Relaxed structures from a DFT study of Br on O's site at the prismatic stacking fault on (11-20) in ZnO (P63mc)

They can include metastable forms and reference structures, such as a clean host or a free molecule. Learned potentials proposed many of the starting structures, and made any amorphous part.

A guest at one site (BrO119Zn120, charge +1), relaxed in r2SCAN:
240
Lattice="10.4233 0 0 0 11.2085 0 -2.6058 0 24.4823" pbc="T T T"
Zn 5.204 0.942 0.714
O 8.419 0.914 0.736
O 0.616 4.669 0.711
O 5.816 4.667 0.711
Zn 7.789 4.678 0.727
Zn -0.025 6.537 0.721
Zn 5.213 6.541 0.721
O 8.427 6.539 0.707
O 3.237 6.554 0.749
O 0.625 10.267 0.701
Zn 2.601 10.268 0.714
O 5.796 10.274 0.687
Zn 7.772 10.263 0.721
Zn -0.045 0.9 0.762
O 3.216 0.941 0.786
Zn 2.59 4.724 0.784
O 0.625 1.868 2.33
O 5.822 1.866 2.331
Zn -0.015 3.733 2.337
O 3.223 3.731 2.346
Zn 5.204 3.735 2.341
O 8.434 3.732 2.32
O 0.62 7.474 2.32
O 5.837 7.48 2.324
Zn 7.813 7.477 2.336
Zn -0.009 9.339 2.337
Zn 5.202 9.342 2.332
O 8.439 9.344 2.32
O 3.227 9.355 2.33
Zn 2.599 1.869 2.435
Zn 7.795 1.871 2.352
Zn 2.595 7.496 2.36
O 8.444 0.934 3.946
O 0.628 4.671 3.936
O 5.84 4.673 3.94
Zn 7.817 4.674 3.948
Zn -0.001 6.537 3.947
O 3.237 6.542 3.947
Zn 5.214 6.54 3.947
O 8.447 6.538 3.936
O 0.628 10.277 3.936
O 5.844 10.272 3.935
Zn 7.819 10.275 3.949
Zn -0.006 0.931 3.961
O 3.245 0.922 3.995
Zn 5.22 0.928 3.963
Zn 2.604 4.682 3.97
Zn 2.604 10.272 3.963
O 0.636 1.871 5.557
Zn 2.611 1.879 5.599
O 5.851 1.871 5.562
Zn 7.825 1.876 5.569
Zn 0.005 3.736 5.562
O 3.244 3.741 5.565
Zn 5.22 3.735 5.565
O 8.454 3.741 5.553
O 0.637 7.471 5.551
Zn 2.613 7.477 5.572
O 5.85 7.471 5.554
Zn 7.825 7.477 5.56
Zn 0.007 9.336 5.561
O 3.245 9.339 5.563
Zn 5.221 9.336 5.561
O 8.455 9.342 5.554
Zn 0.01 0.922 7.17
O 3.252 0.938 7.188
Zn 5.225 0.923 7.175
O 8.461 0.94 7.17
O 0.643 4.667 7.166
Zn 2.617 4.686 7.179
O 5.855 4.667 7.17
Zn 7.828 4.684 7.169
Zn 0.011 6.528 7.166
O 3.251 6.545 7.174
Zn 5.225 6.529 7.17
O 8.461 6.546 7.166
O 0.645 10.27 7.164
Zn 2.619 10.286 7.176
O 5.856 10.269 7.167
Zn 7.829 10.286 7.168
O 0.657 1.865 8.772
Zn 2.63 1.883 8.807
O 5.87 1.864 8.779
Zn 7.843 1.881 8.795
Zn 0.024 3.728 8.792
O 3.264 3.746 8.783
Zn 5.238 3.728 8.796
O 8.474 3.746 8.776
O 0.658 7.466 8.771
Zn 2.631 7.485 8.798
O 5.869 7.467 8.777
Zn 7.842 7.484 8.792
Zn 0.025 9.33 8.789
O 3.265 9.348 8.781
Zn 5.238 9.331 8.794
O 8.475 9.348 8.775
Zn 0.043 0.963 10.362
O 3.291 0.991 10.386
Zn 5.258 0.966 10.373
O 8.499 0.991 10.379
O 0.682 4.616 10.376
Zn 2.651 4.642 10.377
O 5.893 4.615 10.384
Zn 7.861 4.641 10.373
Zn 0.044 6.576 10.368
O 3.288 6.601 10.385
Zn 5.257 6.575 10.374
O 8.499 6.6 10.381
O 0.683 10.213 10.376
Zn 2.652 10.241 10.377
O 5.894 10.215 10.383
Zn 7.862 10.24 10.373
O 0.683 0.992 12.226
Zn 2.65 0.97 12.246
O 5.892 0.991 12.243
Zn 7.859 0.968 12.241
Zn 0.041 4.642 12.237
O 3.285 4.617 12.245
Zn 5.253 4.641 12.247
O 8.496 4.616 12.243
O 0.68 6.6 12.237
Zn 2.649 6.577 12.248
O 5.891 6.6 12.245
Zn 7.859 6.576 12.245
Zn 0.045 10.24 12.239
O 3.285 10.217 12.248
Zn 5.254 10.24 12.246
O 8.499 10.218 12.244
Zn 0.013 1.888 13.79
O 3.258 1.867 13.845
Zn 5.23 1.883 13.818
O 8.465 1.866 13.843
O 0.65 3.748 13.839
Zn 2.624 3.731 13.826
Zn 7.832 3.732 13.823
Zn 0.017 7.484 13.815
Zn 5.23 7.484 13.828
O 0.651 9.346 13.841
Zn 2.625 9.331 13.829
O 5.862 9.348 13.85
Zn 7.835 9.331 13.823
O 5.86 3.748 13.851
O 3.256 7.467 13.852
O 8.467 7.466 13.85
O 0.64 0.93 15.403
Zn 2.613 0.919 15.44
Zn 7.81 0.923 15.437
Zn -0.003 4.693 15.432
O 0.632 6.55 15.449
Zn -0.003 10.283 15.437
O 5.84 0.942 15.452
O 3.236 4.668 15.459
Zn 5.21 4.685 15.453
O 8.447 4.665 15.46
Zn 2.607 6.532 15.455
O 5.843 6.546 15.461
Zn 7.816 6.529 15.451
O 3.24 10.267 15.464
Zn 5.213 10.285 15.451
O 8.447 10.271 15.459
Zn -0.008 1.873 16.963
Zn 5.189 1.875 17.045
O 0.617 3.735 17.05
Zn -0.011 7.5 17.037
O 3.216 1.864 17.067
O 8.442 1.866 17.065
Zn 2.597 3.733 17.057
O 5.829 3.736 17.076
Zn 7.802 3.731 17.058
O 3.232 7.478 17.073
Zn 5.207 7.481 17.061
O 8.437 7.472 17.075
Zn 2.596 9.34 17.066
O 5.833 9.347 17.076
Zn 7.808 9.337 17.058
O 0.621 9.359 17.066
O 0.61 0.943 18.611
Zn 7.772 0.9 18.634
Zn -0.016 4.725 18.614
O 0.63 6.556 18.647
Zn 2.598 0.941 18.684
O 5.813 0.916 18.661
O -1.99 4.668 18.685
O 3.209 4.666 18.687
Zn 5.183 4.68 18.67
Zn 2.607 6.54 18.677
O 5.821 6.541 18.689
Zn 7.792 6.537 18.675
O -1.981 10.267 18.694
Zn -0.005 10.27 18.683
O 3.19 10.274 18.711
Zn 5.166 10.264 18.676
Zn -0.202 2.087 19.92
O -2.094 1.883 20.281
O 3.298 1.889 20.272
Zn 5.291 1.899 20.258
Zn 2.591 3.731 20.299
O 0.602 3.803 20.265
O 5.808 3.779 20.317
Zn 7.768 3.795 20.311
Zn -0.018 7.388 20.277
Zn 5.18 7.449 20.308
O -1.994 7.451 20.314
O 3.205 7.452 20.321
O 0.605 9.271 20.285
Zn 2.593 9.324 20.323
O 5.811 9.318 20.283
Zn 7.771 9.305 20.26
Br 0.637 0.943 21.94
Zn 3.138 0.93 21.94
O 5.786 0.934 21.94
Zn 7.798 0.931 21.939
O 3.181 4.647 21.94
O -1.991 4.667 21.939
Zn -0.015 4.655 21.94
Zn 5.158 4.682 21.94
O 0.598 6.528 21.94
Zn 2.579 6.527 21.94
O 5.814 6.542 21.939
Zn 7.79 6.539 21.939
Zn -0.197 9.833 21.94
O -2.094 10.226 21.939
O 3.297 10.213 21.94
Zn 5.292 10.204 21.94
O -2.094 1.883 23.597
O 3.298 1.889 23.608
Zn 5.292 1.898 23.622
Zn 2.591 3.731 23.581
O 0.602 3.802 23.614
O 5.808 3.778 23.562
Zn 7.768 3.795 23.567
Zn -0.018 7.387 23.603
Zn 5.18 7.448 23.571
O -1.994 7.451 23.564
O 3.205 7.452 23.559
O 0.605 9.27 23.594
Zn 2.594 9.324 23.557
O 5.811 9.317 23.595
Zn 7.771 9.305 23.618
Zn -0.202 2.086 23.96

A guest at one site (BrO119Zn120, charge +1), relaxed in r2SCAN:
240
Lattice="10.4233 0 0 0 11.2085 0 -2.6058 0 24.4823" pbc="T T T"
O 3.213 0.865 0.731
Zn 5.201 0.919 0.694
O 8.419 0.912 0.733
O 0.514 4.687 0.734
O 5.905 4.692 0.745
Zn 5.199 6.535 0.718
Zn -0.047 6.598 0.704
O 8.416 6.582 0.7
Zn 2.589 10.191 0.74
O 0.613 10.254 0.702
O 5.813 10.256 0.696
Zn 7.787 10.252 0.708
Zn -0.044 0.9 0.755
Zn 7.899 4.702 0.759
O 3.209 6.606 0.751
Zn 2.406 4.89 1.097
O 0.627 1.862 2.321
Zn 2.603 1.863 2.334
O 5.798 1.869 2.307
Zn 7.773 1.858 2.34
Zn 5.205 3.745 2.334
O 0.618 7.472 2.33
O 5.817 7.47 2.33
Zn 7.79 7.482 2.346
Zn -0.023 9.341 2.341
Zn 5.215 9.344 2.34
O 8.428 9.343 2.327
Zn -0.043 3.704 2.382
O 3.217 3.744 2.406
O 8.421 3.718 2.356
Zn 2.591 7.527 2.403
O 3.238 9.358 2.369
O 8.44 0.94 3.94
O 3.228 0.951 3.95
O 0.626 4.67 3.949
O 8.436 6.537 3.939
O 0.621 10.276 3.939
O 5.839 10.282 3.943
Zn -0.008 0.933 3.957
Zn 5.204 0.936 3.951
O 5.823 4.669 3.95
Zn 7.796 4.676 3.972
Zn -0.014 6.536 3.957
O 3.225 6.535 3.965
Zn 5.205 6.538 3.96
Zn 2.597 10.3 3.98
Zn 7.814 10.282 3.955
Zn 2.6 4.673 4.054
O 0.629 1.87 5.557
Zn 2.605 1.869 5.583
O 5.845 1.865 5.556
Zn 7.821 1.872 5.569
Zn -0.005 3.733 5.581
O 3.246 3.727 5.615
Zn 5.222 3.729 5.582
O 8.446 3.74 5.566
O 0.63 7.472 5.556
Zn 2.605 7.487 5.589
O 5.842 7.475 5.56
Zn 7.818 7.48 5.568
Zn 0.001 9.338 5.567
O 3.238 9.348 5.568
Zn 5.216 9.341 5.567
O 8.449 9.344 5.557
Zn 0.007 0.923 7.177
O 3.247 0.938 7.181
Zn 5.221 0.924 7.177
O 8.458 0.941 7.172
O 0.638 4.67 7.176
Zn 2.611 4.69 7.214
O 5.854 4.669 7.18
Zn 7.826 4.687 7.185
Zn 0.006 6.532 7.177
O 3.246 6.548 7.183
Zn 5.221 6.531 7.18
O 8.456 6.549 7.171
O 0.64 10.27 7.169
Zn 2.614 10.287 7.188
O 5.852 10.27 7.172
Zn 7.825 10.287 7.175
O 0.656 1.863 8.779
Zn 2.631 1.878 8.808
O 5.868 1.862 8.781
Zn 7.841 1.879 8.802
Zn 0.022 3.726 8.803
O 3.265 3.741 8.801
Zn 5.238 3.727 8.807
O 8.473 3.744 8.784
O 0.656 7.47 8.779
Zn 2.629 7.488 8.812
O 5.867 7.469 8.784
Zn 7.84 7.487 8.802
Zn 0.022 9.334 8.8
Zn 5.237 9.334 8.803
O 3.263 9.35 8.788
O 8.473 9.351 8.78
Zn 0.046 0.969 10.379
O 3.29 0.993 10.392
Zn 5.258 0.97 10.382
O 8.501 0.994 10.387
O 0.684 4.618 10.38
Zn 2.652 4.64 10.394
O 5.895 4.617 10.389
Zn 7.863 4.641 10.382
Zn 0.045 6.578 10.378
O 3.289 6.6 10.392
Zn 5.258 6.577 10.384
O 8.5 6.6 10.386
O 0.683 10.218 10.383
Zn 2.652 10.243 10.387
O 5.895 10.219 10.388
Zn 7.863 10.243 10.381
O 0.684 0.993 12.245
O 5.895 0.995 12.249
Zn 0.044 4.639 12.242
O 8.5 4.617 12.248
O 0.683 6.6 12.244
Zn 0.045 10.243 12.249
O 8.5 10.218 12.248
Zn 2.652 0.97 12.257
Zn 7.863 0.97 12.253
O 3.291 4.619 12.255
Zn 5.259 4.641 12.254
Zn 2.652 6.578 12.257
O 5.895 6.601 12.251
Zn 7.863 6.577 12.252
O 3.29 10.219 12.252
Zn 5.258 10.243 12.255
Zn 0.024 1.878 13.828
Zn 5.236 1.879 13.834
O 0.658 3.741 13.834
Zn 2.631 3.727 13.833
Zn 7.84 3.726 13.828
Zn 0.022 7.488 13.824
Zn 5.235 7.487 13.834
O 0.657 9.35 13.848
Zn 2.63 9.334 13.836
Zn 7.84 9.334 13.833
O 3.262 1.862 13.858
O 8.474 1.863 13.854
O 5.868 3.744 13.852
O 3.262 7.47 13.856
O 8.473 7.469 13.853
O 5.867 9.351 13.856
Zn 0.005 4.69 15.422
Zn 0.007 10.287 15.448
O 0.641 0.938 15.455
Zn 2.615 0.923 15.462
O 5.852 0.941 15.464
Zn 7.825 0.923 15.457
O 3.248 4.67 15.459
Zn 5.22 4.687 15.451
O 8.455 4.669 15.457
O 0.64 6.548 15.452
Zn 2.615 6.531 15.459
O 5.851 6.549 15.465
Zn 7.823 6.532 15.456
O 3.247 10.27 15.466
Zn 5.22 10.287 15.46
O 8.457 10.27 15.465
O 0.64 3.727 17.021
Zn -0.001 7.487 17.047
Zn -0.001 1.869 17.053
O 3.24 1.865 17.082
Zn 5.215 1.872 17.067
O 8.446 1.869 17.077
Zn 2.616 3.729 17.056
O 5.84 3.74 17.07
Zn 7.813 3.733 17.053
O 3.236 7.475 17.078
Zn 5.213 7.48 17.068
O 8.447 7.472 17.078
O 0.632 9.348 17.068
Zn 2.61 9.341 17.071
O 5.843 9.344 17.079
Zn 7.818 9.338 17.067
Zn -0.006 4.673 18.582
Zn 2.598 0.936 18.686
O 5.834 0.94 18.696
Zn 7.81 0.933 18.678
O 0.622 0.951 18.686
O -1.98 4.67 18.685
O 3.217 4.669 18.687
Zn 5.19 4.676 18.664
O 0.619 6.535 18.67
Zn 2.599 6.538 18.677
O 5.83 6.537 18.697
Zn 7.804 6.536 18.678
O -1.985 10.276 18.695
Zn -0.009 10.3 18.656
O 3.233 10.282 18.694
Zn 5.208 10.282 18.681
O 0.611 3.744 20.23
Zn -0.015 7.527 20.233
O -1.979 1.862 20.314
Zn -0.003 1.863 20.302
O 3.192 1.869 20.33
Zn 5.167 1.858 20.296
Zn 2.599 3.745 20.304
O 5.815 3.718 20.28
Zn 7.774 3.704 20.253
O -1.988 7.472 20.305
O 3.211 7.47 20.306
Zn 5.185 7.482 20.29
Zn 2.609 9.344 20.297
O 5.822 9.343 20.309
Zn 7.794 9.341 20.294
O 0.632 9.358 20.267
Zn -0.2 4.89 21.539
O 0.607 0.865 21.905
Zn 2.595 0.919 21.943
O 5.813 0.912 21.903
Zn 7.773 0.9 21.88
O -2.092 4.687 21.901
O 3.3 4.692 21.892
Zn 5.294 4.702 21.877
Zn 2.593 6.535 21.918
O 0.604 6.606 21.885
O 5.81 6.582 21.936
Zn 7.77 6.598 21.931
Zn -0.017 10.191 21.896
O -1.993 10.254 21.933
O 3.207 10.256 21.941
Zn 5.182 10.252 21.928
Zn -0.195 1.428 23.559
O -2.092 1.821 23.559
O 3.299 1.808 23.56
Zn 5.294 1.799 23.559
Br 0.639 3.746 23.559
Zn 3.14 3.733 23.56
O 5.788 3.737 23.559
Zn 7.8 3.735 23.559
O -1.989 7.47 23.559
Zn -0.013 7.458 23.559
O 3.183 7.45 23.56
Zn 5.16 7.486 23.559
O 0.6 9.332 23.559
Zn 2.58 9.33 23.56
O 5.816 9.345 23.559
Zn 7.792 9.342 23.559
